Relaxed structures: Fm-3m Rb2S(111) on R-3 In6WO12(0001)

3 cells of Rb2S(111) on 1 of In6WO12(0001), with [1-21] along [11-20]; the film is strained by +0.5% and +0.5% in the plane and −0.4% along its normal. The learned potential PET-MAD placed the film on the substrate, for up to three pairs of terminations. DFT then relaxed up to 6 Å on each side of the interface, with the rest of the substrate held and the rest of the film rigid, and the same atoms of each slab alone.

The interface (42 In, 84 O, 30 Rb, 15 S and 7 W atoms), relaxed in r2SCAN+rVV10:
178
Lattice="9.4966 0 0 -4.7483 8.2243 0 0 0 56" pbc="T T F"
O 0.8 1.418 6.708
O -3.926 6.826 6.705
O 3.121 8.218 6.704
O 4.019 0.945 7.145
O 6.669 3.01 7.145
O 3.556 4.273 7.145
W -0.002 0.002 7.528
In 6.158 1.032 7.614
In 2.56 2.374 7.617
In 5.523 4.821 7.613
In -0.98 3.371 8.053
In 2.317 5.691 8.055
In -1.34 7.387 8.055
O 1.05 3.849 8.201
O -1.943 5.39 8.198
O 0.891 7.212 8.199
O 1.649 0.221 8.819
O 8.487 1.318 8.822
O 4.113 6.69 8.819
O 5.621 1.386 9.693
O 3.136 2.664 9.694
O 5.486 4.176 9.693
O -0.857 3.708 10.22
O 1.967 5.63 10.222
O -1.109 7.113 10.221
In 1.323 3.699 10.534
In -2.208 5.228 10.534
In 0.884 7.524 10.534
W 4.748 2.743 10.777
In 2.179 0.272 10.921
In 8.172 1.753 10.923
In 3.894 6.205 10.922
O 0.847 1.809 11.305
O -3.605 6.588 11.305
O 2.759 8.055 11.304
O 4.088 1.276 11.799
O 6.347 2.902 11.799
O 3.809 4.046 11.799
O 0.939 4.178 12.662
O -1.599 5.322 12.662
O 0.66 6.948 12.662
O 1.984 0.163 13.173
O 8.363 1.636 13.173
O 3.898 6.425 13.173
In 0.864 2.054 13.525
In -3.401 6.449 13.525
In 2.537 7.945 13.525
W 0 5.483 13.722
In 3.885 0.687 13.918
In 6.959 3.021 13.918
In 3.401 4.517 13.918
O 5.882 1.105 14.271
O 2.764 2.578 14.271
O 5.599 4.541 14.271
O -0.66 4.018 14.782
O 1.599 5.644 14.782
O -0.939 6.787 14.782
O 0.66 1.465 15.645
O -3.809 6.92 15.645
O 3.149 8.063 15.645
O 3.898 0.942 16.156
O 6.732 2.905 16.156
O 3.615 4.378 16.156
In 6.096 0.966 16.508
In 2.537 2.462 16.508
In 5.612 4.796 16.508
W 0 0 16.705
In -0.864 3.428 16.901
In 2.211 5.762 16.901
In -1.347 7.258 16.901
O 1.133 3.846 17.254
O -1.984 5.319 17.254
O 0.851 7.283 17.254
O 1.599 0.161 17.765
O 8.558 1.304 17.765
O 4.088 6.759 17.765
O 5.687 1.437 18.628
O 3.149 2.58 18.628
O 5.408 4.207 18.628
O -0.851 3.683 19.139
O 1.984 5.646 19.139
O -1.133 7.119 19.139
In 1.347 3.708 19.491
In -2.211 5.204 19.491
In 0.864 7.537 19.491
W 4.748 2.741 19.688
In 2.211 0.279 19.884
In 8.149 1.775 19.884
In 3.885 6.17 19.884
O 0.851 1.8 20.236
O -3.615 6.588 20.236
O 2.764 8.061 20.236
O 4.088 1.276 20.748
O 6.347 2.902 20.748
O 3.809 4.046 20.748
O 0.891 4.155 21.625
O -1.592 5.389 21.622
O 0.704 6.928 21.632
O 1.998 0.167 22.112
O 8.358 1.639 22.104
O 3.899 6.41 22.102
In 0.861 2.02 22.482
In -3.433 6.476 22.475
In 2.577 7.955 22.478
W -0.002 5.486 22.669
In 3.881 0.679 22.876
In 6.96 2.998 22.87
In 3.424 4.519 22.871
O 5.869 1.115 23.191
O 2.799 2.578 23.183
O 5.61 4.522 23.185
O -0.767 4.068 23.749
O 1.617 5.515 23.753
O -0.833 6.845 23.782
O 0.638 1.548 24.586
O -3.793 6.909 24.57
O 3.118 8.022 24.571
O 3.9 1.003 25.236
O 6.7 2.853 25.221
O 3.703 4.357 25.214
In 6.119 0.852 25.342
In 2.454 2.506 25.326
In 5.731 4.852 25.332
In -0.788 3.394 25.829
In 2.203 5.781 25.839
W 4.751 8.2 25.83
In -1.323 7.225 25.913
O 1.2 3.887 26.332
O -1.935 5.246 26.315
O 0.823 7.29 26.338
O 1.629 0.045 26.688
O 8.645 1.36 26.692
O 3.965 6.804 26.717
Rb 1.67 2.404 28.907
Rb 2.063 8.026 28.929
Rb -2.948 5.374 29.036
S -1.265 8.013 30.107
S -1.345 2.595 30.234
S 3.405 5.217 30.192
Rb 4.997 2.51 31.211
Rb 0.289 5.29 31.208
Rb -4.477 8.019 31.264
Rb -1.307 2.547 33.512
Rb 3.444 5.248 33.498
Rb -1.279 8.005 33.466
S 5.035 2.525 34.593
S 0.287 5.267 34.593
S -4.462 8.008 34.593
Rb 1.869 2.525 35.702
Rb -2.879 5.267 35.702
Rb 1.869 8.008 35.702
Rb 5.035 2.525 37.92
Rb 0.287 5.267 37.92
Rb -4.462 8.008 37.92
S 1.869 2.525 39.029
S -2.879 5.267 39.029
S 1.869 8.008 39.029
Rb -1.296 2.525 40.138
Rb 3.452 5.267 40.138
Rb -1.296 8.008 40.138
Rb 1.869 2.525 42.356
Rb -2.879 5.267 42.356
Rb 1.869 8.008 42.356
S -1.296 2.525 43.465
S 3.452 5.267 43.465
S -1.296 8.008 43.465
Rb 5.035 2.525 44.574
Rb 0.287 5.267 44.574
Rb -4.462 8.008 44.574
Rb -1.292 2.527 46.798
Rb 3.457 5.268 46.798
Rb -1.292 8.01 46.798
S 5.044 2.524 47.943
S 0.296 5.265 47.943
S -4.452 8.007 47.943
Rb 1.873 2.523 49.087
Rb -2.875 5.264 49.087
Rb 1.873 8.005 49.087

The strained slab of Fm-3m Rb2S(111) alone (30 Rb and 15 S atoms), relaxed in r2SCAN+rVV10:
45
Lattice="9.4966 0 0 -4.7483 8.2243 0 0 0 33.6" pbc="T T F"
Rb 1.9 2.514 6.8
Rb -2.849 5.256 6.802
Rb 1.9 7.998 6.801
S -1.266 2.514 7.906
S 3.482 5.256 7.905
S -1.266 7.997 7.905
Rb 5.065 2.513 9.042
Rb 0.317 5.255 9.043
Rb -4.431 7.995 9.043
Rb -1.26 2.513 11.255
Rb 3.488 5.255 11.254
Rb -1.259 7.997 11.253
S 5.072 2.513 12.367
S 0.324 5.255 12.367
S -4.425 7.996 12.367
Rb 1.906 2.513 13.476
Rb -2.842 5.255 13.476
Rb 1.906 7.996 13.476
Rb 5.072 2.513 15.694
Rb 0.324 5.255 15.694
Rb -4.425 7.996 15.694
S 1.906 2.513 16.803
S -2.842 5.255 16.803
S 1.906 7.996 16.803
Rb -1.259 2.513 17.912
Rb 3.489 5.255 17.912
Rb -1.259 7.996 17.912
Rb 1.906 2.513 20.131
Rb -2.842 5.255 20.131
Rb 1.906 7.996 20.131
S -1.259 2.513 21.24
S 3.489 5.255 21.24
S -1.259 7.996 21.24
Rb 5.072 2.513 22.349
Rb 0.324 5.255 22.349
Rb -4.425 7.996 22.349
Rb -1.255 2.515 24.573
Rb 3.494 5.256 24.573
Rb -1.255 7.998 24.573
S 5.081 2.512 25.717
S 0.333 5.253 25.717
S -4.415 7.995 25.717
Rb 1.91 2.511 26.861
Rb -2.838 5.252 26.861
Rb 1.91 7.994 26.861
